Relaxed structures from a DFT study of O2 adsorbed on Co(0001), with a full layer of H in fcc hollows

They can include metastable forms and reference structures, such as a clean host or a free molecule. Learned potentials proposed many of the starting structures, and made any amorphous part.

A slab (Co64H16O2, net moment 117.7 μB), relaxed in r2SCAN+rVV10 with the first 32 atoms held:
82
Lattice="9.8533 0 0 -4.9267 8.5332 0 0 0 24" pbc="T T F"
Co 0 1.422 5
Co 2.463 1.422 5
Co 4.927 1.422 5
Co 7.39 1.422 5
Co -1.232 3.555 5
Co 1.232 3.555 5
Co 3.695 3.555 5
Co 6.158 3.555 5
Co -2.463 5.689 5
Co 0 5.689 5
Co 2.463 5.689 5
Co 4.927 5.689 5
Co -3.695 7.822 5
Co -1.232 7.822 5
Co 1.232 7.822 5
Co 3.695 7.822 5
Co 1.232 0.711 7.001
Co 3.695 0.711 7.001
Co 6.158 0.711 7.001
Co 8.622 0.711 7.001
Co 0 2.844 7.001
Co 2.463 2.844 7.001
Co 4.927 2.844 7.001
Co 7.39 2.844 7.001
Co -1.232 4.978 7.001
Co 1.232 4.978 7.001
Co 3.695 4.978 7.001
Co 6.158 4.978 7.001
Co -2.463 7.111 7.001
Co 0 7.111 7.001
Co 2.463 7.111 7.001
Co 4.927 7.111 7.001
Co -0.024 1.436 9.052
Co 2.439 1.437 9.053
Co 4.902 1.436 9.054
Co 7.365 1.437 9.054
Co -1.257 3.57 9.054
Co 1.208 3.57 9.053
Co 3.671 3.57 9.054
Co 6.133 3.57 9.054
Co -2.488 5.703 9.054
Co -0.025 5.703 9.055
Co 2.439 5.703 9.054
Co 4.902 5.703 9.055
Co -3.72 7.836 9.053
Co -1.256 7.836 9.054
Co 1.207 7.836 9.055
Co 3.671 7.836 9.053
Co 1.212 0.722 11.029
Co 3.67 0.726 11.038
Co 6.135 0.724 11.036
Co 8.594 0.727 11.033
Co -0.028 2.861 11.032
Co 2.442 2.859 11.033
Co 4.901 2.858 11.036
Co 7.367 2.857 11.036
Co -1.254 4.991 11.036
Co 1.207 4.99 11.038
Co 3.67 4.992 11.036
Co 6.134 4.993 11.036
Co -2.488 7.126 11.038
Co -0.024 7.125 11.035
Co 2.44 7.126 11.037
Co 4.903 7.123 11.034
H 9.829 0.014 11.948
H 1.209 2.148 11.944
H 2.445 0.011 11.964
H 4.905 0.013 11.96
H 7.371 0.012 11.964
H 3.673 2.144 11.964
H 6.137 2.146 11.96
H 8.603 2.143 11.962
H -0.02 4.277 11.966
H 2.442 4.278 11.962
H 4.906 4.279 11.961
H 7.369 4.279 11.959
H -1.254 6.412 11.96
H 1.211 6.412 11.961
H 3.674 6.412 11.963
H 6.138 6.413 11.964
O 0.887 0.93 14.568
O -0.091 1.636 14.626

A slab (Co64H16O2, net moment 117.7 μB), relaxed in r2SCAN+rVV10 with the first 32 atoms held:
82
Lattice="9.8533 0 0 -4.9267 8.5332 0 0 0 24" pbc="T T F"
Co 0 1.422 5
Co 2.463 1.422 5
Co 4.927 1.422 5
Co 7.39 1.422 5
Co -1.232 3.555 5
Co 1.232 3.555 5
Co 3.695 3.555 5
Co 6.158 3.555 5
Co -2.463 5.689 5
Co 0 5.689 5
Co 2.463 5.689 5
Co 4.927 5.689 5
Co -3.695 7.822 5
Co -1.232 7.822 5
Co 1.232 7.822 5
Co 3.695 7.822 5
Co 1.232 0.711 7.001
Co 3.695 0.711 7.001
Co 6.158 0.711 7.001
Co 8.622 0.711 7.001
Co 0 2.844 7.001
Co 2.463 2.844 7.001
Co 4.927 2.844 7.001
Co 7.39 2.844 7.001
Co -1.232 4.978 7.001
Co 1.232 4.978 7.001
Co 3.695 4.978 7.001
Co 6.158 4.978 7.001
Co -2.463 7.111 7.001
Co 0 7.111 7.001
Co 2.463 7.111 7.001
Co 4.927 7.111 7.001
Co -0.027 1.438 9.053
Co 2.438 1.438 9.053
Co 4.901 1.438 9.054
Co 7.363 1.438 9.054
Co -1.258 3.571 9.054
Co 1.205 3.571 9.054
Co 3.669 3.571 9.054
Co 6.132 3.571 9.054
Co -2.49 5.704 9.054
Co -0.026 5.704 9.055
Co 2.437 5.704 9.055
Co 4.9 5.704 9.054
Co -3.721 7.837 9.052
Co -1.258 7.838 9.053
Co 1.205 7.837 9.054
Co 3.668 7.838 9.053
Co 1.206 0.729 11.025
Co 3.671 0.727 11.035
Co 6.133 0.725 11.036
Co 8.594 0.728 11.035
Co -0.027 2.859 11.036
Co 2.439 2.859 11.036
Co 4.9 2.859 11.036
Co 7.365 2.858 11.036
Co -1.257 4.994 11.036
Co 1.206 4.992 11.035
Co 3.669 4.993 11.036
Co 6.132 4.994 11.036
Co -2.489 7.123 11.035
Co -0.027 7.126 11.037
Co 2.438 7.126 11.037
Co 4.902 7.122 11.034
H 2.443 0.012 11.948
H 9.829 0.011 11.947
H 4.904 0.013 11.962
H 7.368 0.013 11.962
H 1.209 2.15 11.957
H 3.671 2.145 11.964
H 6.136 2.147 11.96
H 8.601 2.145 11.965
H -0.023 4.279 11.961
H 2.441 4.279 11.961
H 4.905 4.279 11.961
H 7.367 4.279 11.959
H -1.255 6.414 11.964
H 1.209 6.413 11.96
H 3.673 6.414 11.963
H 6.136 6.415 11.964
O 1.168 0.739 14.57
O -3.69 8.069 14.645

A slab (Co64H16O2, net moment 115.7 μB), relaxed in r2SCAN+rVV10 with the first 32 atoms held:
82
Lattice="9.8533 0 0 -4.9267 8.5332 0 0 0 24" pbc="T T F"
Co 0 1.422 5
Co 2.463 1.422 5
Co 4.927 1.422 5
Co 7.39 1.422 5
Co -1.232 3.555 5
Co 1.232 3.555 5
Co 3.695 3.555 5
Co 6.158 3.555 5
Co -2.463 5.689 5
Co 0 5.689 5
Co 2.463 5.689 5
Co 4.927 5.689 5
Co -3.695 7.822 5
Co -1.232 7.822 5
Co 1.232 7.822 5
Co 3.695 7.822 5
Co 1.232 0.711 7.001
Co 3.695 0.711 7.001
Co 6.158 0.711 7.001
Co 8.622 0.711 7.001
Co 0 2.844 7.001
Co 2.463 2.844 7.001
Co 4.927 2.844 7.001
Co 7.39 2.844 7.001
Co -1.232 4.978 7.001
Co 1.232 4.978 7.001
Co 3.695 4.978 7.001
Co 6.158 4.978 7.001
Co -2.463 7.111 7.001
Co 0 7.111 7.001
Co 2.463 7.111 7.001
Co 4.927 7.111 7.001
Co -0.018 1.425 9.035
Co 2.439 1.44 9.039
Co 4.903 1.429 9.042
Co -1.259 3.576 9.035
Co 6.13 3.571 9.039
Co -2.488 5.707 9.044
Co -0.017 5.697 9.039
Co 4.894 5.693 9.045
Co -3.715 7.828 9.043
Co 1.202 7.834 9.04
Co 3.673 7.828 9.037
Co 7.369 1.435 9.054
Co 1.214 3.571 9.083
Co 3.659 3.559 9.076
Co 2.428 5.691 9.073
Co -1.256 7.834 9.051
Co 1.218 0.708 11.008
Co 3.661 0.74 11.028
Co 6.14 0.721 11.031
Co 8.589 0.712 11.037
Co -0.084 2.815 10.976
Co 4.929 2.825 11.005
Co 7.355 2.849 11.043
Co -1.263 4.995 11.012
Co 3.683 4.995 11.029
Co 6.174 5.004 11.017
Co -2.479 7.126 11.043
Co -0.014 7.1 11.024
Co 4.941 7.139 11.008
Co 2.431 7.155 10.997
Co 2.436 2.886 11.151
Co 1.232 4.967 11.152
H 4.9 0 11.923
H 9.833 0.016 11.937
H 1.111 2.088 11.904
H -0.117 4.212 11.903
H 4.992 4.231 11.867
H 3.684 6.51 11.86
H 2.445 0.016 11.967
H 7.369 0.011 11.97
H 6.138 2.136 11.977
H 8.573 2.119 11.969
H 3.737 2.155 11.984
H 7.377 4.272 11.962
H -1.243 6.402 11.964
H 6.137 6.407 11.972
H 1.248 6.455 11.971
O 1.99 4.021 12.74
O 3.141 4.754 13.315
H 3.611 4.027 13.751

A slab (Co64H16O2, net moment 117.7 μB), relaxed in r2SCAN+rVV10 with the first 32 atoms held:
82
Lattice="9.8533 0 0 -4.9267 8.5332 0 0 0 24" pbc="T T F"
Co 0 1.422 5
Co 2.463 1.422 5
Co 4.927 1.422 5
Co 7.39 1.422 5
Co -1.232 3.555 5
Co 1.232 3.555 5
Co 3.695 3.555 5
Co 6.158 3.555 5
Co -2.463 5.689 5
Co 0 5.689 5
Co 2.463 5.689 5
Co 4.927 5.689 5
Co -3.695 7.822 5
Co -1.232 7.822 5
Co 1.232 7.822 5
Co 3.695 7.822 5
Co 1.232 0.711 7.001
Co 3.695 0.711 7.001
Co 6.158 0.711 7.001
Co 8.622 0.711 7.001
Co 0 2.844 7.001
Co 2.463 2.844 7.001
Co 4.927 2.844 7.001
Co 7.39 2.844 7.001
Co -1.232 4.978 7.001
Co 1.232 4.978 7.001
Co 3.695 4.978 7.001
Co 6.158 4.978 7.001
Co -2.463 7.111 7.001
Co 0 7.111 7.001
Co 2.463 7.111 7.001
Co 4.927 7.111 7.001
Co -0.026 1.437 9.054
Co 2.438 1.437 9.053
Co 4.902 1.437 9.054
Co 7.365 1.437 9.054
Co -1.257 3.57 9.054
Co 1.207 3.57 9.054
Co 3.67 3.57 9.054
Co 6.133 3.57 9.054
Co -2.488 5.702 9.054
Co -0.025 5.702 9.053
Co 2.438 5.703 9.055
Co 4.902 5.703 9.054
Co -3.72 7.837 9.052
Co -1.257 7.837 9.052
Co 1.207 7.837 9.053
Co 3.67 7.836 9.054
Co 1.204 0.727 11.032
Co 3.675 0.728 11.03
Co 6.133 0.724 11.036
Co 8.598 0.725 11.036
Co -0.023 2.858 11.036
Co 2.439 2.857 11.038
Co 4.902 2.858 11.037
Co 7.366 2.858 11.036
Co -1.256 4.992 11.036
Co 1.208 4.992 11.036
Co 3.671 4.991 11.035
Co 6.134 4.992 11.037
Co -2.489 7.12 11.029
Co -0.023 7.125 11.034
Co 2.439 7.124 11.036
Co 4.904 7.126 11.038
H 2.441 0.013 11.938
H 4.904 0.009 11.96
H 7.369 0.013 11.96
H 9.834 0.011 11.964
H 1.212 2.145 11.964
H 3.673 2.145 11.964
H 6.137 2.145 11.961
H 8.6 2.146 11.961
H -0.022 4.279 11.96
H 2.442 4.278 11.961
H 4.906 4.278 11.961
H 7.369 4.279 11.962
H -1.25 6.415 11.958
H 1.209 6.413 11.962
H 3.675 6.412 11.961
H 6.137 6.412 11.963
O -2.088 7.453 14.588
O -1.394 8.44 14.613

A slab (Co64H16O2, net moment 100.6 μB), relaxed in rev-vdW-DF2 with the first 32 atoms held:
82
Lattice="9.8918 0 0 -4.9459 8.5665 0 0 0 24.0936" pbc="T T F"
Co 0 1.428 5.02
Co 2.473 1.428 5.02
Co 4.946 1.428 5.02
Co 7.419 1.428 5.02
Co -1.237 3.569 5.02
Co 1.237 3.569 5.02
Co 3.709 3.569 5.02
Co 6.182 3.569 5.02
Co -2.473 5.711 5.02
Co 0 5.711 5.02
Co 2.473 5.711 5.02
Co 4.946 5.711 5.02
Co -3.709 7.853 5.02
Co -1.237 7.853 5.02
Co 1.237 7.853 5.02
Co 3.709 7.853 5.02
Co 1.237 0.714 7.028
Co 3.709 0.714 7.028
Co 6.182 0.714 7.028
Co 8.656 0.714 7.028
Co 0 2.855 7.028
Co 2.473 2.855 7.028
Co 4.946 2.855 7.028
Co 7.419 2.855 7.028
Co -1.237 4.997 7.028
Co 1.237 4.997 7.028
Co 3.709 4.997 7.028
Co 6.182 4.997 7.028
Co -2.473 7.139 7.028
Co 0 7.139 7.028
Co 2.473 7.139 7.028
Co 4.946 7.139 7.028
Co -0.001 1.428 9.046
Co 2.472 1.429 9.047
Co 4.944 1.429 9.048
Co 7.417 1.429 9.047
Co -1.238 3.57 9.047
Co 1.235 3.571 9.047
Co 3.708 3.57 9.047
Co 6.181 3.57 9.048
Co -2.474 5.712 9.048
Co -0.001 5.712 9.048
Co 2.471 5.712 9.049
Co 4.944 5.711 9.048
Co -3.711 7.853 9.047
Co -1.238 7.853 9.048
Co 1.235 7.853 9.048
Co 3.708 7.853 9.047
Co 1.235 0.714 11.026
Co 3.707 0.715 11.03
Co 6.18 0.715 11.03
Co 8.652 0.715 11.025
Co -0.004 2.858 11.025
Co 2.471 2.857 11.028
Co 4.943 2.857 11.03
Co 7.417 2.856 11.03
Co -1.239 4.998 11.03
Co 1.234 4.998 11.03
Co 3.707 4.998 11.03
Co 6.18 4.999 11.03
Co -2.475 7.14 11.03
Co -0.002 7.14 11.03
Co 2.471 7.14 11.03
Co 4.944 7.14 11.029
H 9.885 0.004 11.946
H 1.231 2.146 11.942
H 2.467 0.003 11.951
H 4.94 0.003 11.952
H 7.415 0.004 11.952
H 3.703 2.145 11.952
H 6.177 2.145 11.952
H 8.653 2.143 11.95
H -0.005 4.284 11.952
H 2.467 4.285 11.952
H 4.941 4.286 11.952
H 7.414 4.286 11.952
H -1.242 6.428 11.952
H 1.231 6.428 11.952
H 3.705 6.428 11.952
H 6.177 6.429 11.952
O 0.775 0.982 14.561
O -0.136 1.785 14.706

A slab (Co64H16O2, net moment 102.5 μB), relaxed in vdW-DF2 with the first 32 atoms held:
82
Lattice="10.2031 0 0 -5.1016 8.8362 0 0 0 24.852" pbc="T T F"
Co 0 1.472 5.178
Co 2.55 1.472 5.178
Co 5.102 1.472 5.178
Co 7.652 1.472 5.178
Co -1.276 3.681 5.178
Co 1.276 3.681 5.178
Co 3.826 3.681 5.178
Co 6.377 3.681 5.178
Co -2.55 5.891 5.178
Co 0 5.891 5.178
Co 2.55 5.891 5.178
Co 5.102 5.891 5.178
Co -3.826 8.1 5.178
Co -1.276 8.1 5.178
Co 1.276 8.1 5.178
Co 3.826 8.1 5.178
Co 1.276 0.736 7.25
Co 3.826 0.736 7.25
Co 6.377 0.736 7.25
Co 8.928 0.736 7.25
Co 0 2.945 7.25
Co 2.55 2.945 7.25
Co 5.102 2.945 7.25
Co 7.652 2.945 7.25
Co -1.276 5.155 7.25
Co 1.276 5.155 7.25
Co 3.826 5.155 7.25
Co 6.377 5.155 7.25
Co -2.55 7.363 7.25
Co 0 7.363 7.25
Co 2.55 7.363 7.25
Co 5.102 7.363 7.25
Co -0.002 1.474 9.331
Co 2.548 1.474 9.332
Co 5.099 1.474 9.333
Co 7.649 1.474 9.332
Co -1.279 3.683 9.332
Co 1.273 3.684 9.332
Co 3.824 3.683 9.333
Co 6.374 3.683 9.333
Co -2.554 5.892 9.333
Co -0.003 5.892 9.333
Co 2.548 5.892 9.334
Co 5.099 5.891 9.333
Co -3.829 8.101 9.332
Co -1.278 8.101 9.333
Co 1.273 8.101 9.333
Co 3.823 8.1 9.332
Co 1.273 0.737 11.376
Co 3.821 0.739 11.38
Co 6.373 0.739 11.38
Co 8.92 0.739 11.372
Co -0.007 2.95 11.373
Co 2.547 2.948 11.378
Co 5.097 2.947 11.38
Co 7.649 2.947 11.38
Co -1.279 5.156 11.38
Co 1.271 5.156 11.38
Co 3.822 5.157 11.379
Co 6.373 5.157 11.38
Co -2.555 7.366 11.379
Co -0.004 7.366 11.379
Co 2.547 7.366 11.38
Co 5.097 7.365 11.378
H 2.544 0.004 12.27
H 5.093 0.005 12.27
H 7.645 0.005 12.271
H 10.192 0.004 12.259
H 1.266 2.215 12.259
H 3.817 2.213 12.271
H 6.369 2.214 12.271
H 8.923 2.211 12.268
H -0.008 4.421 12.271
H 2.542 4.421 12.271
H 5.093 4.422 12.27
H 7.644 4.422 12.271
H -1.284 6.631 12.27
H 1.267 6.631 12.27
H 3.818 6.632 12.271
H 6.368 6.633 12.271
O 0.786 0.985 14.892
O -0.253 1.65 15.039

A slab (Co64H16O2, net moment 98.9 μB), relaxed in rev-vdW-DF2 with the first 32 atoms held:
82
Lattice="9.8918 0 0 -4.9459 8.5665 0 0 0 24.0936" pbc="T T F"
Co 0 1.428 5.02
Co 2.473 1.428 5.02
Co 4.946 1.428 5.02
Co 7.419 1.428 5.02
Co -1.237 3.569 5.02
Co 1.237 3.569 5.02
Co 3.709 3.569 5.02
Co 6.182 3.569 5.02
Co -2.473 5.711 5.02
Co 0 5.711 5.02
Co 2.473 5.711 5.02
Co 4.946 5.711 5.02
Co -3.709 7.853 5.02
Co -1.237 7.853 5.02
Co 1.237 7.853 5.02
Co 3.709 7.853 5.02
Co 1.237 0.714 7.028
Co 3.709 0.714 7.028
Co 6.182 0.714 7.028
Co 8.656 0.714 7.028
Co 0 2.855 7.028
Co 2.473 2.855 7.028
Co 4.946 2.855 7.028
Co 7.419 2.855 7.028
Co -1.237 4.997 7.028
Co 1.237 4.997 7.028
Co 3.709 4.997 7.028
Co 6.182 4.997 7.028
Co -2.473 7.139 7.028
Co 0 7.139 7.028
Co 2.473 7.139 7.028
Co 4.946 7.139 7.028
Co 0.002 1.423 9.038
Co 4.944 1.426 9.041
Co 7.419 1.429 9.043
Co -1.24 3.574 9.038
Co 6.179 3.572 9.041
Co -2.472 5.716 9.033
Co -3.704 7.853 9.034
Co -1.237 7.854 9.047
Co 1.234 7.855 9.041
Co 3.71 7.85 9.042
Co 2.476 1.442 9.054
Co 1.244 3.575 9.074
Co 3.699 3.564 9.065
Co 0.014 5.707 9.055
Co 2.462 5.705 9.066
Co 4.944 5.711 9.052
Co 1.236 0.705 11.011
Co 3.712 0.719 11.024
Co 6.182 0.713 11.025
Co 8.651 0.711 11.025
Co -0.039 2.833 10.989
Co 4.963 2.848 11.008
Co 7.415 2.856 11.026
Co -1.246 5.003 11.006
Co 3.73 5.012 11.017
Co 6.205 5.004 11.02
Co -2.47 7.141 11.023
Co 0.006 7.141 11.022
Co 2.472 7.159 11.008
Co 4.962 7.157 11.017
Co 2.467 2.89 11.14
Co 1.261 4.979 11.143
H 0.004 0.004 11.949
H 2.469 0.013 11.944
H 4.941 0.001 11.946
H 1.156 2.08 11.919
H 6.178 2.142 11.95
H -0.103 4.247 11.916
H 5.022 4.247 11.906
H -2.471 4.291 11.948
H -1.228 6.422 11.94
H 3.718 6.518 11.904
H 7.412 0.004 11.952
H 3.754 2.143 11.958
H 8.638 2.136 11.953
H 6.171 6.423 11.951
H 1.251 6.469 11.958
O 2.015 4.03 12.689
O 3.143 4.758 13.403
H 3.572 3.995 13.846

A slab (Co64H16O2, net moment 101 μB), relaxed in vdW-DF2 with the first 32 atoms held:
82
Lattice="10.2031 0 0 -5.1016 8.8362 0 0 0 24.852" pbc="T T F"
Co 0 1.472 5.178
Co 2.55 1.472 5.178
Co 5.102 1.472 5.178
Co 7.652 1.472 5.178
Co -1.276 3.681 5.178
Co 1.276 3.681 5.178
Co 3.826 3.681 5.178
Co 6.377 3.681 5.178
Co -2.55 5.891 5.178
Co 0 5.891 5.178
Co 2.55 5.891 5.178
Co 5.102 5.891 5.178
Co -3.826 8.1 5.178
Co -1.276 8.1 5.178
Co 1.276 8.1 5.178
Co 3.826 8.1 5.178
Co 1.276 0.736 7.25
Co 3.826 0.736 7.25
Co 6.377 0.736 7.25
Co 8.928 0.736 7.25
Co 0 2.945 7.25
Co 2.55 2.945 7.25
Co 5.102 2.945 7.25
Co 7.652 2.945 7.25
Co -1.276 5.155 7.25
Co 1.276 5.155 7.25
Co 3.826 5.155 7.25
Co 6.377 5.155 7.25
Co -2.55 7.363 7.25
Co 0 7.363 7.25
Co 2.55 7.363 7.25
Co 5.102 7.363 7.25
Co 0.001 1.468 9.324
Co 2.552 1.491 9.337
Co 5.099 1.471 9.327
Co 7.652 1.475 9.329
Co -1.28 3.687 9.323
Co 6.373 3.685 9.326
Co -2.553 5.897 9.318
Co 0.015 5.887 9.335
Co 5.1 5.893 9.331
Co -3.822 8.101 9.318
Co -1.278 8.102 9.33
Co 1.271 8.103 9.328
Co 3.825 8.099 9.327
Co 1.287 3.69 9.37
Co 3.811 3.673 9.35
Co 2.534 5.885 9.352
Co -0.041 2.923 11.335
Co 3.847 5.168 11.337
Co 1.275 0.728 11.36
Co 3.829 0.746 11.373
Co 6.377 0.738 11.378
Co 8.922 0.735 11.378
Co 5.12 2.938 11.357
Co 7.648 2.948 11.379
Co -1.288 5.165 11.355
Co 6.402 5.163 11.371
Co -2.551 7.368 11.373
Co 0.006 7.367 11.37
Co 2.549 7.386 11.358
Co 5.12 7.386 11.367
Co 2.555 2.982 11.525
Co 1.302 5.146 11.526
H 1.198 2.151 12.236
H -0.105 4.387 12.23
H 5.157 4.398 12.215
H 3.837 6.694 12.206
H -0.001 0.007 12.271
H 2.549 0.012 12.262
H 5.096 0.006 12.263
H 7.648 0.01 12.275
H 3.873 2.207 12.29
H 6.377 2.211 12.273
H 8.904 2.201 12.274
H -2.552 4.423 12.271
H -1.274 6.634 12.257
H 6.369 6.63 12.272
H 1.283 6.68 12.287
O 2.092 4.172 13.063
O 3.232 4.943 13.905
H 3.503 4.193 14.469
